Relaxed structures: Pm-3m ErMg(110) on Fd-3m MgSc2S4(110)

4 cells of ErMg(110) on 1 of MgSc2S4(110), with [001] along [1-10]; the film is strained by +0.3% and +0.3% in the plane and +0.0% along its normal. The learned potential PET-MAD placed the film on the substrate, for up to three pairs of terminations. DFT then relaxed up to 6 Å on each side of the interface, with the rest of the substrate held and the rest of the film rigid, and the same atoms of each slab alone.

The interface (20 Er, 30 Mg, 40 S and 20 Sc atoms), relaxed in r2SCAN+rVV10:
110
Lattice="7.5195 0 0 0 10.6342 0 0 0 44.8" pbc="T T F"
S 3.776 6.367 6.823
S 3.757 1.553 7.159
Sc 3.76 4.106 7.343
Mg 3.76 7.926 8.653
S 1.801 9.395 8.899
S 5.714 9.401 8.904
Sc 2.06 1.17 9.001
Sc 5.458 1.175 9.001
S 1.918 3.827 8.955
S 5.599 3.829 8.96
Mg -0.001 5.178 9.227
S 0.001 1.29 10.553
Sc 0 9.346 10.666
S 3.757 1.477 10.773
Sc 3.76 4.069 10.852
S 3.759 6.582 10.875
S 7.518 6.778 10.913
Mg 3.76 0 12.663
Mg 0 2.659 12.663
S 1.991 4.066 12.663
S 5.529 4.066 12.663
Sc 1.88 6.646 12.663
Sc 5.64 6.646 12.663
S 1.769 9.226 12.663
S 5.751 9.226 12.663
S 3.76 6.568 14.432
S 0 6.725 14.432
Sc 3.76 3.988 14.543
Sc 0 9.305 14.543
S 0 1.251 14.654
S 3.76 1.408 14.654
Sc 1.88 1.329 16.423
Sc 5.64 1.329 16.423
S 1.991 3.909 16.423
S 5.529 3.909 16.423
Mg 0 5.317 16.423
Mg 3.76 7.976 16.423
S 1.769 9.383 16.423
S 5.751 9.383 16.423
S 0 1.251 18.192
S 3.76 1.408 18.192
Sc 3.76 3.988 18.303
Sc 0 9.305 18.303
S 3.76 6.568 18.414
S 0 6.725 18.414
S 1.971 4.046 20.066
S 5.574 4.05 20.128
Mg 3.748 10.581 20.113
Mg 0.012 2.595 20.238
Sc 1.86 6.638 20.185
Sc 5.648 6.645 20.188
S 1.736 9.213 20.275
S 5.758 9.212 20.268
Sc 3.77 3.868 21.869
S 3.752 6.478 21.922
S 7.498 6.722 22.003
S 7.407 1.181 22.241
S 3.695 1.308 22.159
Sc 7.506 9.26 22.225
S 1.656 3.879 23.357
Mg 3.792 8.359 23.452
Sc 5.499 1.303 23.927
Sc 1.806 1.397 23.918
S 5.534 3.924 23.975
Mg 7.454 5.518 24.204
S 5.831 9.412 24.244
S 1.747 9.452 24.165
Sc 3.299 4.527 24.998
S 3.822 6.918 25.468
S 3.631 1.962 25.596
Er 1.93 8.36 26.685
Er 5.823 8.093 26.773
Er 5.788 3.108 26.897
Mg 7.42 0.396 27.013
Mg 4.031 0.228 27.337
Mg 0.348 5.638 27.262
Er 1.929 2.791 27.456
Mg 3.796 5.621 27.632
Mg 0.231 8.084 29.582
Mg 3.813 8.074 29.614
Er 5.817 0.066 29.828
Er 1.957 0.204 29.81
Mg 4.04 2.775 29.814
Mg 7.468 2.785 29.833
Er 5.842 5.533 29.901
Er 1.969 5.372 30.006
Mg 0.128 0.212 32.473
Mg 3.888 0.212 32.473
Er 2.008 2.871 32.473
Er 5.768 2.871 32.473
Mg 0.128 5.529 32.473
Mg 3.888 5.529 32.473
Er 2.008 8.188 32.473
Er 5.768 8.188 32.473
Mg 0.128 2.871 35.119
Mg 3.888 2.871 35.119
Mg 0.128 8.188 35.119
Mg 3.888 8.188 35.119
Er 2.003 0.21 35.203
Er 5.763 0.21 35.203
Er 2.003 5.527 35.203
Er 5.763 5.527 35.203
Er 2.007 2.86 37.733
Er 5.767 2.86 37.733
Er 2.007 8.177 37.733
Er 5.767 8.177 37.733
Mg 0.126 0.202 37.888
Mg 3.886 0.202 37.888
Mg 0.126 5.519 37.888
Mg 3.886 5.519 37.888

The strained slab of Pm-3m ErMg(110) alone (20 Er and 20 Mg atoms), relaxed in r2SCAN+rVV10:
40
Lattice="7.5195 0 0 0 10.6342 0 0 0 24" pbc="T T F"
Mg 0.167 0.117 6.529
Mg 3.927 0.117 6.529
Mg 0.167 5.434 6.529
Mg 3.927 5.434 6.529
Er 2.047 2.776 6.888
Er 5.807 2.776 6.888
Er 2.047 8.093 6.888
Er 5.807 8.093 6.888
Er 2.047 0.118 9.226
Er 5.807 0.118 9.226
Er 2.047 5.436 9.226
Er 5.807 5.436 9.226
Mg 0.168 2.777 9.442
Mg 3.927 2.777 9.442
Mg 0.168 8.094 9.442
Mg 3.927 8.094 9.442
Mg 0.168 0.121 12.003
Mg 3.927 0.121 12.003
Er 2.048 2.779 12.003
Er 5.807 2.779 12.003
Mg 0.168 5.438 12.003
Mg 3.927 5.438 12.003
Er 2.048 8.096 12.003
Er 5.807 8.096 12.003
Mg 0.168 2.779 14.649
Mg 3.928 2.779 14.649
Mg 0.168 8.096 14.649
Mg 3.928 8.096 14.649
Er 2.043 0.119 14.733
Er 5.803 0.119 14.733
Er 2.043 5.436 14.733
Er 5.803 5.436 14.733
Er 2.047 2.769 17.263
Er 5.807 2.769 17.263
Er 2.047 8.086 17.263
Er 5.807 8.086 17.263
Mg 0.166 0.111 17.418
Mg 3.926 0.111 17.418
Mg 0.166 5.428 17.418
Mg 3.926 5.428 17.418
